Relaxed structures: InAs0.75P0.25/AlP0.375Sb0.625 on InP(001)

Each layer is strained to the substrate's lattice, and an alloy is one quasirandom cell.

A superlattice of the two layers (Al24As18In24P17Sb13), relaxed in r2SCAN:
96
Lattice="8.3226 0 0 0 8.3226 0 0 0 36.278" pbc="T T T"
In 4.112 0.01 0.593
In 4.149 4.149 0.637
In 0.053 0.098 0.709
In 0.004 4.072 0.751
As 6.209 0.006 2.18
P 6.205 4.151 2.184
As 2.121 0.009 2.293
As 2.113 4.152 2.292
In 6.203 2.118 3.734
In 6.202 6.2 3.739
In 2.112 2.081 3.875
In 2.128 6.24 3.873
As 4.205 2.085 5.418
As 8.277 2.085 5.353
P 4.206 6.235 5.362
As 8.286 6.236 5.35
In 4.21 4.216 6.933
In 8.276 4.161 6.948
In 4.214 8.266 6.926
In 8.271 8.321 6.942
As 2.086 4.17 8.48
P 6.239 4.17 8.478
As 2.086 8.313 8.483
P 6.238 8.313 8.479
In 6.237 2.081 9.96
In 6.243 6.241 9.972
In 2.086 2.087 10.075
In 2.08 6.235 10.088
As 4.206 2.093 11.616
As 8.28 2.092 11.616
As 4.206 6.231 11.617
As 8.279 6.23 11.612
In 4.206 0.001 13.186
In 4.244 4.162 13.229
In 8.241 4.172 13.23
In 8.282 8.313 13.186
As 2.082 4.177 14.707
As 2.084 8.306 14.708
P 6.241 4.175 14.839
As 6.243 8.311 14.841
In 2.066 2.081 16.249
In 2.118 6.24 16.308
In 6.253 2.123 16.375
In 6.204 6.202 16.427
As 0.067 2.088 17.942
As 4.096 2.087 17.886
As 0.065 6.235 17.942
P 4.096 6.234 17.934
Al 4.004 4.182 19.221
Al 4.013 8.3 19.208
Al 0.177 4.164 19.306
Al 0.168 8.319 19.292
P 2.123 0.01 20.697
Sb 6.221 0.013 20.671
Sb 6.221 4.147 20.672
P 2.123 4.151 20.713
Al 2.191 6.245 21.99
Al 2.114 2.078 22.06
Al 6.09 6.242 22.22
Al 6.229 2.08 22.28
P 0.049 2.079 23.453
P 4.119 2.079 23.474
P 4.086 6.243 23.493
Sb 0.037 6.243 23.57
Al 4.132 0.009 24.775
Al 4.131 4.152 24.774
Al 0.017 0.204 24.94
Al 0.017 3.957 24.938
Sb 2.131 0.068 26.472
Sb 6.183 0.063 26.474
Sb 2.131 4.093 26.473
Sb 6.184 4.098 26.474
Al 2.082 6.242 27.96
Al 6.247 6.243 28.028
Al 2.246 2.08 28.151
Al 6.045 2.08 28.205
Sb 0.028 2.079 29.604
P 4.1 2.079 29.633
Sb 0.052 6.244 29.618
Sb 4.122 6.244 29.608
Al 4.016 0.161 31.072
Al 4.019 4.001 31.064
Al 0.18 0.011 31.231
Al 0.177 4.151 31.223
P 2.153 0.053 32.6
Sb 6.206 0.058 32.572
P 2.153 4.11 32.583
Sb 6.207 4.106 32.568
Al 2.248 6.233 33.828
Al 2.104 2.092 33.999
Al 6.033 6.242 34.062
Al 6.262 2.083 34.237
Sb 0.038 6.233 35.306
P 0.069 2.096 35.391
P 4.124 2.092 35.372
P 4.077 6.23 35.375
